Relaxed point defects in K4SbBi3O12 (P-1)

Each is one defect in a periodic cell, named by the atoms that it adds and removes. Nearby atoms may have rearranged, and its site needn't be the most stable one. Unless it was free, the lattice is the bulk crystal's, which may come from another functional.

K in place of one O atom (Bi12K17O47Sb4, charge +1), loosely relaxed in r2SCAN:
80
Lattice="7.0831 -1.4655 -8.5881 7.0865 -8.7188 0.0064 -10.7042 -8.7322 -0.0121" pbc="T T T"
O 4.235 -17.947 -8.555
O 6.005 -9.151 -8.577
O 0.811 -13.544 -8.502
O 4.443 -11.171 -8.513
Bi 7.672 -13.676 -7.961
Sb 2.349 -18.022 -7.902
Bi -1.213 -13.661 -7.915
Sb 4.151 -9.314 -7.881
K 8.676 -8.855 -7.76
O 3.828 -7.316 -7.753
O 2.214 -16.049 -7.68
K 3.648 -13.515 -7.724
O -1.553 -11.581 -7.604
K -0.144 -9.071 -7.621
K 5.523 -4.79 -7.641
O 7.274 -11.479 -7.546
O 2.346 -9.876 -7.152
O 11.278 -9.856 -7.063
O 7.76 -5.927 -7.13
O 6.005 -14.553 -7.037
K 9.634 -11.823 -6.477
O -4.133 -9.511 -6.011
O 4.642 -9.412 -5.966
O -0.641 -14.012 -5.903
O 1.216 -5.182 -5.712
K 1.737 -14.923 -5.373
O 3.109 -12.356 -5.417
O 4.904 -3.581 -5.384
K -1.821 -10.589 -5.188
O 8.411 -8.194 -5.209
O -0.47 -8.122 -5.172
K 3.527 -6.406 -5.249
K 6.839 -10.547 -5.089
Bi 2.843 -10.279 -5.13
Bi 8.265 -6.083 -5.082
Bi -5.89 -10.203 -5.042
Bi -0.545 -6.013 -4.985
O 6.215 -6.109 -4.59
O -2.601 -6.084 -4.48
O 0.882 -10.54 -4.38
O -2.704 -12.854 -4.276
O 2.812 -1.798 -4.301
O 0.824 -17.086 -4.063
O 2.605 -8.478 -4.018
O -0.865 -4.116 -3.962
Bi -4.701 -12.934 -3.647
Bi 4.153 -12.88 -3.632
K -3.445 -8.342 -3.548
Bi -1.213 -17.352 -3.421
O -4.748 -10.828 -3.378
O 4.072 -10.798 -3.442
Bi 0.582 -8.651 -3.385
K 5.388 -8.274 -3.419
O -1.419 -15.261 -3.269
K -0.099 -12.747 -3.27
O 0.463 -6.564 -3.168
K 1.807 -4.053 -3.152
O 2.331 -13.821 -2.988
O 4.203 -5.017 -2.862
O 7.636 -9.328 -2.58
O -1.267 -9.302 -2.549
O -4.176 -13.225 -1.617
O -2.735 -4.237 -1.458
O 1.064 -9.086 -1.368
O -7.84 -9.024 -1.409
K 3.613 -9.743 -1.139
O -3.836 -7.567 -1.104
K -5.328 -9.857 -0.967
O 4.954 -7.392 -0.988
Bi -4.303 -5.581 -1.005
K -0.283 -5.372 -1.025
K -1.883 -14.235 -0.912
O -0.756 -11.563 -0.95
O 1.142 -2.859 -0.938
Bi 4.718 -5.28 -0.814
Sb 1.054 -0.886 -0.679
Sb -0.774 -9.608 -0.637
O -6.251 -5.548 -0.46
O 2.666 -5.335 -0.354
O -0.848 -0.98 -0.01

K in place of one O atom (Bi12K17O47Sb4, charge -1), loosely relaxed in r2SCAN:
80
Lattice="7.0831 -1.4655 -8.5881 7.0865 -8.7188 0.0064 -10.7042 -8.7322 -0.0121" pbc="T T T"
O 4.213 -17.962 -8.564
O 6.218 -2.464 -8.574
O 0.808 -13.53 -8.517
O 4.412 -11.101 -8.549
Bi 7.595 -13.739 -8.027
Sb 2.328 -18.031 -7.909
Bi -1.21 -13.661 -7.892
Sb 4.173 -9.23 -7.883
K 3.641 -13.454 -7.761
K 8.666 -8.871 -7.76
O 2.203 -16.059 -7.683
K -0.134 -9.066 -7.66
O -1.59 -11.577 -7.573
O 7.245 -11.467 -7.557
O 4.047 -7.28 -7.64
K 5.514 -4.844 -7.643
O 11.254 -9.866 -7.088
O 2.358 -9.821 -7.128
O 7.765 -5.937 -7.119
O 5.928 -14.533 -7.027
K 9.603 -11.882 -6.514
O -4.15 -9.496 -6.02
O 4.685 -9.454 -5.98
O -0.62 -14.04 -5.884
O 1.245 -5.289 -5.782
K 1.789 -14.915 -5.352
O 3.151 -12.378 -5.427
O 4.897 -3.581 -5.397
O -0.414 -8.159 -5.203
O 8.384 -8.208 -5.197
K 3.538 -6.421 -5.214
K -1.839 -10.553 -5.142
K 6.846 -10.559 -5.102
Bi 2.886 -10.305 -5.14
Bi -5.911 -10.202 -5.053
Bi 8.265 -6.088 -5.069
Bi -0.528 -6.048 -5.012
O 6.213 -6.105 -4.57
O -2.553 -6.13 -4.472
O 0.913 -10.578 -4.356
O -2.695 -12.849 -4.271
O 2.784 -1.818 -4.322
O 0.794 -17.086 -4.068
O -0.803 -4.139 -4.055
O 2.63 -8.5 -4.009
Bi -4.704 -12.919 -3.653
Bi 4.211 -12.9 -3.617
O 4.156 -10.786 -3.503
Bi -1.235 -17.375 -3.409
O -4.761 -10.809 -3.38
Bi 0.609 -8.677 -3.396
K -3.515 -8.266 -3.414
K 5.393 -8.291 -3.444
O -1.455 -15.283 -3.244
K -0.051 -12.816 -3.22
O 0.493 -6.589 -3.181
K 1.787 -4.067 -3.156
O 2.411 -13.796 -2.98
O 4.19 -5.003 -2.865
O 7.608 -9.354 -2.557
O -1.268 -9.265 -2.565
O -4.199 -13.201 -1.616
O -2.556 -4.141 -1.536
O -7.859 -9.075 -1.392
O 1.076 -9.137 -1.379
K 3.644 -9.833 -1.176
O -0.85 -11.539 -0.976
K -5.319 -9.793 -0.954
O -3.9 -7.407 -1.008
O 4.955 -7.409 -1.004
K -0.275 -5.388 -1.037
K -1.968 -14.241 -0.9
Bi -4.339 -5.356 -0.858
O 1.137 -2.873 -0.927
Bi 4.706 -5.283 -0.821
Sb 1.034 -0.909 -0.66
Sb -0.79 -9.591 -0.643
O 0.605 -14.249 -0.513
O 2.662 -5.341 -0.341
O -1.044 -7.677 -0.023

K in place of one O atom (Bi12K17O47Sb4, charge +2, atomic moments summing to 0.8 μB), loosely relaxed in r2SCAN:
80
Lattice="7.0831 -1.4655 -8.5881 7.0865 -8.7188 0.0064 -10.7042 -8.7322 -0.0121" pbc="T T T"
O 6.422 -2.53 -8.576
O 0.87 -13.612 -8.547
O 6.051 -9.216 -8.469
O 0.882 -6.839 -8.543
O 4.306 -17.933 -8.427
O 9.743 -13.539 -8.365
Bi -1.138 -13.656 -7.955
Bi 7.684 -13.534 -7.901
Sb 2.395 -18.13 -7.839
Sb 4.172 -9.379 -7.845
K 3.457 -13.443 -7.71
O -1.35 -11.556 -7.651
O 7.433 -11.464 -7.67
K 0.005 -9.155 -7.72
O 2.201 -16.151 -7.598
K 8.917 -9.047 -7.628
O 4.009 -7.406 -7.511
K 5.326 -4.768 -7.457
O 5.844 -14.397 -7.178
O 7.736 -5.711 -7.206
O 11.31 -10.05 -7.128
O 2.387 -9.996 -7.135
O -0.644 -13.978 -5.925
O -4.203 -9.654 -5.935
O 4.701 -9.702 -5.947
O 0.918 -4.915 -5.755
K 1.643 -15.01 -5.333
O 2.794 -12.423 -5.314
K -1.847 -10.573 -5.253
K 7.103 -10.516 -5.318
O -0.42 -8.208 -5.348
O 8.332 -8.09 -5.27
K 3.348 -6.155 -5.318
Bi -0.686 -6.194 -5.245
Bi 8.219 -5.986 -5.153
O 4.659 -3.705 -5.213
Bi 2.831 -10.312 -5.107
Bi 4.646 -1.612 -5.075
O 6.179 -6.057 -4.678
O -2.624 -6.122 -4.541
O 2.615 -1.731 -4.411
O -2.764 -12.795 -4.275
O 0.869 -10.484 -4.338
O 0.773 -17.159 -4.164
O 2.587 -8.396 -4.154
Bi -4.746 -12.963 -3.591
Bi -1.242 -17.27 -3.51
Bi 3.853 -13.009 -3.549
Bi 0.596 -8.58 -3.466
K 5.302 -8.154 -3.485
O -1.417 -15.189 -3.356
K -0.115 -12.728 -3.405
O 3.978 -10.842 -3.367
K -3.622 -8.376 -3.38
O 0.325 -6.43 -3.395
O -4.938 -10.877 -3.337
K 2.066 -4.051 -3.321
O 4.243 -5.241 -2.793
O 2.181 -13.805 -2.623
O -1.254 -9.235 -2.627
O 7.65 -9.21 -2.537
K -0.911 -2.574 -2.107
O -4.153 -13.309 -1.588
O -7.779 -8.831 -1.486
O -2.428 -4.58 -1.526
O 1.041 -8.793 -1.433
O -0.453 -11.502 -1.063
O 1.433 -2.76 -1.093
K -5.372 -9.852 -0.966
K -1.808 -14.262 -0.939
K 3.405 -9.76 -0.909
O 5.04 -7.514 -0.945
O -3.924 -7.419 -0.929
K -0.007 -5.65 -0.873
Bi 4.76 -5.406 -0.758
Sb -9.469 -9.523 -0.67
Sb -0.719 -9.542 -0.731
Bi -4.205 -5.352 -0.617
O 2.707 -5.412 -0.253
O -2.587 -9.74 -0.061

K in place of one Bi atom (Bi11K17O48Sb4, charge -4), relaxed in r2SCAN:
80
Lattice="7.0831 -1.4655 -8.5881 7.0865 -8.7188 0.0064 -10.7042 -8.7322 -0.0121" pbc="T T T"
O 4.491 -11.183 -8.585
O 9.678 -13.508 -8.531
O 6.034 -9.176 -8.522
O 6.495 -2.592 -8.491
O 9.413 -6.925 -8.337
Sb 2.597 -18.068 -7.986
Bi 7.654 -13.61 -7.909
O 0.83 -13.434 -7.852
Sb 4.144 -9.335 -7.869
K -0.075 -9.149 -7.803
Bi -1.169 -13.746 -7.7
K 3.439 -13.524 -7.714
K 5.305 -4.697 -7.721
O 2.793 -16.187 -7.647
O -1.393 -11.596 -7.622
O 7.358 -11.517 -7.61
O 3.953 -7.359 -7.579
K 8.877 -9.158 -7.431
O 11.394 -9.841 -7.259
O 5.86 -14.424 -7.104
O 2.368 -9.943 -7.122
O 7.546 -5.463 -6.866
O -4.085 -9.652 -6.029
O 4.691 -9.608 -5.975
O 1.154 -5.232 -5.9
K 1.659 -14.961 -5.645
O -0.757 -14.025 -5.59
O 5.017 -3.566 -5.47
O 3.032 -12.41 -5.336
K -1.841 -10.653 -5.256
O -0.452 -8.125 -5.294
Bi 4.713 -1.517 -5.261
K 7.004 -10.56 -5.2
K 3.577 -6.099 -5.2
Bi 2.854 -10.323 -5.09
O 8.133 -8.074 -5.134
Bi -0.665 -6.027 -5.096
Bi 8.078 -5.94 -4.907
O 9.717 -10.419 -4.689
O -2.679 -6.15 -4.479
O 0.667 -17.023 -4.375
O 0.871 -10.525 -4.329
O 6.125 -12.803 -4.236
O 2.593 -8.416 -4.153
O 6.123 -6.046 -4.23
O -2.798 -12.731 -4.095
Bi 4.122 -12.948 -3.581
Bi -1.252 -17.36 -3.536
Bi -4.859 -12.725 -3.47
Bi 0.581 -8.588 -3.463
K 5.492 -8.388 -3.466
K -3.695 -8.328 -3.457
O -5.035 -10.58 -3.45
K 1.663 -3.793 -3.35
K -0.118 -12.865 -3.273
O 3.985 -10.845 -3.339
O 0.392 -6.49 -3.283
O -1.535 -15.317 -3.125
O 3.956 -4.614 -3.086
O 2.318 -13.759 -2.774
O 7.718 -9.556 -2.627
O -1.282 -9.22 -2.587
O -4.147 -12.549 -1.588
O -7.71 -9.174 -1.591
O -2.393 -4.551 -1.565
O 1.062 -8.93 -1.42
O 5.336 -7.741 -1.083
O -0.522 -11.507 -1.042
O -3.939 -7.422 -0.968
K -2.261 -14.178 -0.897
K -5.372 -10.157 -0.894
K 3.628 -9.72 -0.938
O 1.351 -2.979 -0.936
K 0.01 -5.428 -0.825
K 4.599 -5.376 -0.78
Bi -4.214 -5.318 -0.754
Sb -0.727 -9.552 -0.699
Sb 1.222 -1.039 -0.709
O -6.25 -5.381 -0.198
O -2.572 -16.622 -0.075

K in place of one Bi atom (Bi11K17O48Sb4, charge -3, atomic moments summing to 0.8 μB), loosely relaxed in r2SCAN:
80
Lattice="7.0831 -1.4655 -8.5881 7.0865 -8.7188 0.0064 -10.7042 -8.7322 -0.0121" pbc="T T T"
O 9.674 -13.509 -8.532
O 6.034 -9.181 -8.513
O 6.484 -2.591 -8.532
O 9.387 -6.933 -8.297
Sb 2.624 -18.108 -7.952
Bi 7.652 -13.614 -7.912
O 0.824 -13.459 -7.893
Sb 4.142 -9.335 -7.867
K -0.065 -9.15 -7.796
O 2.758 -16.204 -7.68
Bi -1.183 -13.739 -7.695
K 3.443 -13.512 -7.705
K 5.295 -4.703 -7.727
O -1.4 -11.591 -7.624
O 7.365 -11.525 -7.615
O 3.95 -7.355 -7.588
K 8.88 -9.181 -7.419
O 11.425 -9.847 -7.26
O 5.859 -14.426 -7.101
O 2.368 -9.948 -7.112
O 7.54 -5.432 -6.853
O -4.067 -9.618 -6.01
O 4.687 -9.606 -5.968
O 1.146 -5.229 -5.904
K 1.649 -14.952 -5.645
O -0.757 -13.991 -5.589
O 5.033 -3.553 -5.481
O 3.029 -12.407 -5.331
O -0.453 -8.119 -5.294
K -1.832 -10.666 -5.237
K 7.008 -10.562 -5.21
K 3.569 -6.102 -5.214
Bi 4.719 -1.517 -5.242
Bi 2.856 -10.32 -5.086
O 8.14 -8.063 -5.138
Bi -0.667 -6.024 -5.093
Bi 8.082 -5.931 -4.904
O 9.727 -10.41 -4.695
O -2.683 -6.149 -4.484
O 0.684 -17.025 -4.377
O 0.876 -10.517 -4.329
O 6.117 -12.801 -4.239
O 6.122 -6.05 -4.232
O 2.597 -8.416 -4.142
O -2.807 -12.734 -4.049
Bi 4.12 -12.95 -3.583
Bi -1.246 -17.349 -3.546
Bi -4.876 -12.741 -3.479
Bi 0.581 -8.582 -3.464
K 5.5 -8.399 -3.491
O -5.01 -10.594 -3.441
K -3.686 -8.324 -3.438
K 1.652 -3.784 -3.361
K -0.108 -12.853 -3.268
O 3.984 -10.849 -3.336
O 0.392 -6.485 -3.285
O -1.522 -15.309 -3.132
O 3.944 -4.615 -3.096
O 2.32 -13.762 -2.778
O 7.726 -9.547 -2.63
O -1.274 -9.224 -2.594
O -4.174 -12.602 -1.562
O -7.705 -9.16 -1.597
O -2.399 -4.549 -1.57
O 1.063 -8.921 -1.425
O 5.397 -7.731 -1.079
O -0.528 -11.511 -1.036
O -3.952 -7.416 -0.96
K -2.23 -14.182 -0.898
K -5.37 -10.143 -0.893
K 3.613 -9.717 -0.949
O 1.353 -2.98 -0.937
K -0.001 -5.433 -0.821
K 4.519 -5.413 -0.8
Bi -4.219 -5.315 -0.756
Sb -0.727 -9.551 -0.701
Sb 1.241 -1.039 -0.723
O -6.253 -5.379 -0.203
O -2.57 -16.626 -0.062
O -2.597 -9.716 -0.007

Bi in place of one O atom (Bi13K16O47Sb4, charge +1), loosely relaxed in r2SCAN:
80
Lattice="7.0831 -1.4655 -8.5881 7.0865 -8.7188 0.0064 -10.7042 -8.7322 -0.0121" pbc="T T T"
O 4.254 -18.044 -8.567
O 0.83 -13.647 -8.565
O 6.079 -9.275 -8.461
O 0.912 -6.916 -8.548
O 9.756 -13.546 -8.427
Bi -1.168 -13.74 -7.951
Bi 7.712 -13.611 -7.935
Sb 13.074 -9.483 -7.914
Sb 4.21 -9.414 -7.856
O -1.431 -11.635 -7.692
O 2.172 -16.248 -7.607
K 3.393 -13.418 -7.616
O 7.373 -11.581 -7.614
K -0.019 -9.165 -7.612
K 8.859 -9.217 -7.546
O 4.042 -7.432 -7.516
K 5.292 -4.813 -7.388
O 5.803 -14.254 -7.24
O 11.321 -10.138 -7.185
O 7.716 -5.765 -7.178
O 2.416 -9.929 -7.111
O -4.166 -9.8 -6.041
O 4.76 -9.724 -5.974
O -0.662 -13.974 -5.915
O 1.067 -5.246 -5.862
K 1.585 -15.053 -5.367
O 2.633 -12.277 -5.276
K 7.025 -10.701 -5.284
O -0.57 -8.004 -5.338
K 3.454 -6.268 -5.304
Bi -0.833 -6.008 -5.301
K -1.764 -10.52 -5.175
O 8.266 -8.091 -5.248
O 4.652 -3.724 -5.163
Bi 2.891 -10.214 -5.057
Bi 8.219 -5.981 -5.114
Bi 4.679 -1.638 -5.12
O 4.213 -14.93 -4.933
O 6.187 -6.022 -4.637
O 2.618 -1.728 -4.561
O 0.902 -10.243 -4.315
O 0.779 -17.196 -4.21
O -2.736 -12.791 -4.226
O 2.841 -8.427 -4.021
Bi 3.804 -13.167 -3.694
O -0.586 -4.541 -3.707
Bi -1.247 -17.332 -3.566
Bi -4.733 -12.942 -3.544
K 0.04 -12.622 -3.467
K 5.453 -8.211 -3.54
K 2.086 -4.025 -3.528
O 4.442 -10.78 -3.354
K -3.539 -8.358 -3.431
Bi 0.657 -8.356 -3.376
O -1.409 -15.249 -3.339
O -4.923 -10.853 -3.344
O 4.223 -5.192 -2.763
O 2.164 -13.971 -2.559
O 7.65 -9.464 -2.627
O -1.237 -9.276 -2.593
Bi -1.036 -2.887 -2.205
O -4.155 -13.334 -1.55
O -7.805 -8.964 -1.545
O 1.055 -8.907 -1.307
O -2.281 -4.392 -1.277
O -0.416 -11.583 -1.101
O 1.352 -2.913 -1.118
K 3.389 -9.778 -1.03
O 5.042 -7.55 -1.017
O -3.81 -7.422 -0.969
K -1.765 -14.239 -0.935
K -5.327 -9.821 -0.946
K 0.07 -5.79 -0.924
Bi 4.748 -5.453 -0.754
Sb -0.703 -9.623 -0.74
Sb 1.208 -0.916 -0.732
Bi -4.167 -5.363 -0.611
O 2.716 -5.522 -0.166
O -0.726 -1.192 -0.163
O -2.585 -9.792 -0.04

Bi in place of one O atom (Bi13K16O47Sb4, charge +3), loosely relaxed in r2SCAN:
80
Lattice="7.0831 -1.4655 -8.5881 7.0865 -8.7188 0.0064 -10.7042 -8.7322 -0.0121" pbc="T T T"
O 6.051 -9.144 -8.479
O 0.832 -13.567 -8.445
O 4.595 -11.222 -8.397
Bi 7.792 -13.775 -8.125
Sb 2.339 -18.049 -7.936
Bi -1.209 -13.636 -7.906
Sb 4.161 -9.357 -7.856
K 8.741 -8.781 -7.772
O 3.775 -7.36 -7.811
O 2.217 -16.089 -7.672
K 3.707 -13.568 -7.676
K -0.121 -9.077 -7.674
K 5.497 -4.824 -7.676
O -1.511 -11.547 -7.65
O 7.537 -11.457 -7.468
O 2.352 -9.95 -7.176
O 11.23 -9.939 -7.072
O 7.758 -5.914 -7.149
O 6.196 -14.547 -7.04
Bi 9.518 -11.879 -6.337
O -4.157 -9.565 -6.037
O -0.677 -13.955 -5.878
O 4.577 -9.352 -5.936
O 1.414 -4.916 -5.626
K 1.67 -14.959 -5.415
O 3.048 -12.391 -5.429
O 4.672 -3.624 -5.398
K 3.555 -6.508 -5.288
K -1.774 -10.599 -5.226
O 8.342 -8.176 -5.238
O -0.346 -8.068 -5.211
Bi 2.81 -10.311 -5.131
Bi -5.904 -10.234 -5.09
Bi 8.225 -6.044 -5.111
K 6.699 -10.465 -5.04
Bi -0.466 -5.97 -4.983
O -2.535 -6.094 -4.589
O 6.172 -6.114 -4.64
O 2.607 -1.894 -4.608
O 0.859 -10.538 -4.351
O -2.794 -12.816 -4.314
O 0.677 -17.18 -4.123
O 2.619 -8.517 -3.986
O -0.837 -4.102 -4.028
Bi 4.156 -12.926 -3.699
K -3.413 -8.354 -3.611
Bi 5.939 -4.252 -3.635
O 4.085 -10.851 -3.485
Bi 9.361 -8.608 -3.452
O -4.88 -10.876 -3.398
Bi 0.612 -8.633 -3.375
K 5.318 -8.232 -3.377
O -1.49 -15.258 -3.289
K -0.072 -12.797 -3.303
O 0.537 -6.519 -3.195
O 2.37 -13.974 -3.073
K 1.82 -4.082 -3.014
O 4.187 -5.089 -2.853
O 7.563 -9.355 -2.596
O -1.228 -9.225 -2.486
O -4.203 -13.229 -1.625
O -7.869 -9.105 -1.513
O -2.727 -4.315 -1.536
O 1.12 -9.011 -1.337
K 3.632 -9.814 -1.165
O -3.773 -7.692 -1.119
Bi -4.252 -5.705 -1.107
K -5.331 -9.914 -0.955
O 4.893 -7.404 -0.962
K -0.277 -5.399 -1.011
K -1.913 -14.245 -0.93
O -0.617 -11.496 -0.944
O 1.097 -2.867 -0.905
Bi 4.71 -5.285 -0.787
Sb 1.032 -0.909 -0.693
O 0.855 -14.281 -0.596
Sb -0.667 -9.544 -0.585
O 2.654 -5.283 -0.385
O -2.861 -16.497 -0.011
O -0.866 -1 -0.013

Bi in place of one O atom (Bi13K16O47Sb4, charge +5), loosely relaxed in r2SCAN:
80
Lattice="7.0831 -1.4655 -8.5881 7.0865 -8.7188 0.0064 -10.7042 -8.7322 -0.0121" pbc="T T T"
O 0.828 -13.597 -8.573
O 6.057 -9.227 -8.461
O 0.869 -6.841 -8.531
O 4.188 -18.041 -8.441
O 9.727 -13.523 -8.437
Bi -1.136 -13.738 -7.921
Bi 7.657 -13.532 -7.916
Sb 4.188 -9.354 -7.864
Sb 2.289 -18.096 -7.833
K 3.469 -13.423 -7.731
O -1.372 -11.623 -7.685
O 7.426 -11.477 -7.692
K 0.001 -9.158 -7.702
O 2.161 -16.144 -7.593
K 8.862 -9.048 -7.597
O 4.042 -7.372 -7.52
K 5.276 -4.844 -7.318
O 7.726 -5.722 -7.221
O 5.834 -14.43 -7.113
O 11.264 -10.084 -7.139
O 2.4 -9.945 -7.127
O -4.214 -9.756 -6.005
O -0.664 -14.012 -5.893
O 4.721 -9.637 -5.946
O 0.975 -4.906 -5.794
K 7.086 -10.554 -5.364
K 1.668 -14.948 -5.331
O 2.972 -12.366 -5.258
O -0.455 -8.227 -5.307
K 3.33 -6.195 -5.276
K -1.847 -10.603 -5.243
O 8.238 -8.085 -5.245
Bi -0.579 -6.192 -5.233
Bi 2.885 -10.231 -5.12
Bi 8.174 -5.972 -5.139
O 4.568 -3.697 -5.15
Bi 4.631 -1.623 -5.072
O 6.132 -5.982 -4.752
O 2.585 -1.713 -4.396
O 0.976 -10.534 -4.288
O -2.44 -5.875 -4.34
O 0.765 -17.135 -4.24
O -2.766 -12.799 -4.242
O 2.627 -8.417 -4.065
Bi -1.235 -17.253 -3.584
Bi -4.756 -12.931 -3.58
Bi 3.824 -12.919 -3.466
K 5.329 -8.058 -3.528
K -0.168 -12.744 -3.353
O 4.33 -10.868 -3.365
O -4.917 -10.839 -3.359
Bi 0.595 -8.613 -3.446
K -3.586 -8.321 -3.433
O 0.434 -6.447 -3.422
K 2.125 -4.069 -3.373
O -1.504 -15.216 -3.311
O 4.266 -5.287 -2.803
O 2.205 -13.774 -2.593
O -1.26 -9.273 -2.643
O 7.545 -9.379 -2.524
Bi -0.759 -2.453 -1.982
O -4.175 -13.273 -1.571
O -2.345 -4.362 -1.572
O -7.836 -8.829 -1.541
O 1 -8.782 -1.421
O 1.3 -2.806 -1.126
O -0.534 -11.531 -1.039
K -5.358 -9.83 -0.988
O 5.036 -7.532 -0.96
O -3.888 -7.358 -0.958
K -1.868 -14.285 -0.884
K 3.317 -9.705 -0.904
K 0.03 -5.726 -0.911
Bi 4.751 -5.399 -0.78
Sb -0.753 -9.559 -0.734
Sb -9.431 -9.54 -0.667
Bi -4.22 -5.33 -0.567
O 2.703 -5.444 -0.266
O -0.755 -1.259 -0.198
O -2.623 -9.714 -0.068

Bi in place of one O atom (Bi13K16O47Sb4, charge +2, atomic moments summing to 0.9 μB), loosely relaxed in r2SCAN:
80
Lattice="7.0831 -1.4655 -8.5881 7.0865 -8.7188 0.0064 -10.7042 -8.7322 -0.0121" pbc="T T T"
O 4.246 -18.06 -8.568
O 0.821 -13.651 -8.56
O 0.899 -6.899 -8.578
O 9.765 -13.552 -8.421
O 6.072 -9.269 -8.449
Bi -1.167 -13.765 -7.937
Bi 7.71 -13.597 -7.94
Sb 13.061 -9.473 -7.921
Sb 4.208 -9.415 -7.847
O -1.421 -11.654 -7.696
O 2.176 -16.241 -7.62
K 3.394 -13.411 -7.642
O 7.397 -11.568 -7.63
K -0.015 -9.169 -7.641
K 8.86 -9.193 -7.535
O 4.045 -7.428 -7.505
K 5.285 -4.842 -7.377
O 5.799 -14.248 -7.224
O 11.315 -10.139 -7.202
O 7.713 -5.778 -7.179
O 2.415 -9.948 -7.108
O -4.167 -9.805 -6.061
O 4.75 -9.71 -5.954
O -0.66 -14.001 -5.905
O 1.078 -5.24 -5.857
K 1.631 -15.024 -5.36
O -0.59 -8.018 -5.365
K 7.029 -10.696 -5.305
K 3.456 -6.293 -5.265
Bi -0.803 -6.018 -5.307
O 2.782 -12.3 -5.24
K -1.78 -10.54 -5.195
O 8.235 -8.099 -5.233
O 4.643 -3.724 -5.177
Bi 2.887 -10.221 -5.059
Bi 8.21 -5.986 -5.106
Bi 4.678 -1.639 -5.135
O 4.268 -14.888 -4.767
O 6.175 -6.022 -4.641
O 2.616 -1.729 -4.566
O 0.897 -10.275 -4.341
O 0.775 -17.186 -4.24
O -2.74 -12.798 -4.225
O 2.844 -8.472 -3.966
O -0.739 -4.448 -3.785
Bi -1.24 -17.332 -3.583
Bi 3.919 -13.107 -3.611
Bi -4.742 -12.937 -3.556
K 5.466 -8.216 -3.555
K 2.071 -4.02 -3.54
K 0.02 -12.646 -3.447
O -4.925 -10.847 -3.362
K -3.552 -8.383 -3.413
Bi 0.635 -8.38 -3.398
O -1.421 -15.259 -3.326
O 4.396 -10.884 -3.323
O 4.211 -5.183 -2.771
O 2.242 -13.874 -2.563
O 7.64 -9.503 -2.619
O -1.239 -9.29 -2.602
Bi -0.946 -2.778 -2.115
O -4.168 -13.315 -1.558
O -7.804 -8.971 -1.561
O -2.301 -4.413 -1.393
O 1.035 -8.858 -1.317
O -0.419 -11.57 -1.097
O 1.332 -2.925 -1.115
K -5.328 -9.844 -0.955
K 3.354 -9.759 -1.026
O 5.05 -7.552 -1.033
O -3.829 -7.414 -0.956
K -1.799 -14.239 -0.923
K 0.076 -5.813 -0.943
Bi 4.744 -5.449 -0.768
Sb -0.707 -9.609 -0.741
Sb 1.23 -0.916 -0.723
Bi -4.167 -5.362 -0.59
O 2.712 -5.528 -0.182
O -0.73 -1.217 -0.192
O -2.586 -9.783 -0.042

Bi in place of one O atom (Bi13K16O47Sb4, charge +4, atomic moments summing to 0.8 μB), loosely relaxed in r2SCAN:
80
Lattice="7.0831 -1.4655 -8.5881 7.0865 -8.7188 0.0064 -10.7042 -8.7322 -0.0121" pbc="T T T"
O 0.83 -13.572 -8.492
O 4.59 -11.202 -8.464
O 6.069 -9.14 -8.512
Bi 7.571 -13.689 -7.948
Bi -1.195 -13.643 -7.919
Sb 4.183 -9.346 -7.863
Sb 13.03 -9.333 -7.935
K 8.739 -8.778 -7.77
O 3.878 -7.335 -7.775
O 2.145 -16.117 -7.651
K 3.554 -13.502 -7.74
O -1.507 -11.556 -7.656
K -0.098 -9.115 -7.671
K 5.559 -4.851 -7.669
O 7.542 -11.478 -7.539
O 2.382 -9.953 -7.183
O 7.794 -5.944 -7.154
O 11.201 -10.008 -7.061
O 5.961 -14.496 -6.956
Bi 9.702 -11.873 -6.401
O -4.178 -9.568 -6.042
O 4.62 -9.392 -5.953
O -0.65 -13.952 -5.887
O 1.351 -4.968 -5.824
O 3.064 -12.422 -5.401
O 4.655 -3.632 -5.426
K 1.704 -14.965 -5.345
K 3.538 -6.501 -5.272
K -1.787 -10.591 -5.246
O 8.37 -8.174 -5.233
O -0.37 -8.081 -5.233
K 6.76 -10.487 -5.072
Bi 2.845 -10.328 -5.149
Bi -5.895 -10.233 -5.068
Bi 8.253 -6.037 -5.118
Bi -0.555 -6.019 -4.933
O 6.189 -6.122 -4.665
O 2.618 -1.928 -4.677
O 0.877 -10.536 -4.402
O -2.572 -6.144 -4.366
O -2.796 -12.813 -4.322
O 0.681 -17.197 -4.089
O -0.84 -4.115 -4.069
O 2.649 -8.534 -4.01
Bi 4.155 -12.904 -3.65
Bi 5.95 -4.291 -3.626
O 4.122 -10.835 -3.498
K -3.46 -8.422 -3.532
Bi -1.346 -17.32 -3.45
O -4.893 -10.919 -3.389
Bi 0.646 -8.648 -3.418
K 5.347 -8.249 -3.406
O -1.477 -15.242 -3.282
K -0.096 -12.75 -3.326
O 0.591 -6.528 -3.239
K 1.812 -4.056 -3.066
O 2.323 -13.85 -2.949
O 4.176 -5.097 -2.874
O 7.576 -9.378 -2.603
O -1.213 -9.238 -2.555
O -4.206 -13.291 -1.625
O -7.873 -9.081 -1.503
O -2.661 -4.251 -1.501
O 1.12 -9.006 -1.375
K 3.636 -9.812 -1.2
O -3.813 -7.618 -1.088
O -0.649 -11.491 -0.969
K -5.36 -9.882 -0.969
O 4.881 -7.431 -0.974
Bi -4.19 -5.609 -1.025
K -0.224 -5.407 -1.032
K -1.918 -14.26 -0.908
O 1.111 -2.875 -0.918
Bi 4.686 -5.314 -0.799
Sb -0.679 -9.513 -0.66
Sb 1.028 -0.92 -0.69
O 2.64 -5.293 -0.408
O -6.131 -5.41 -0.327
O -2.876 -16.506 -0.011
O -0.869 -1.014 -0.011
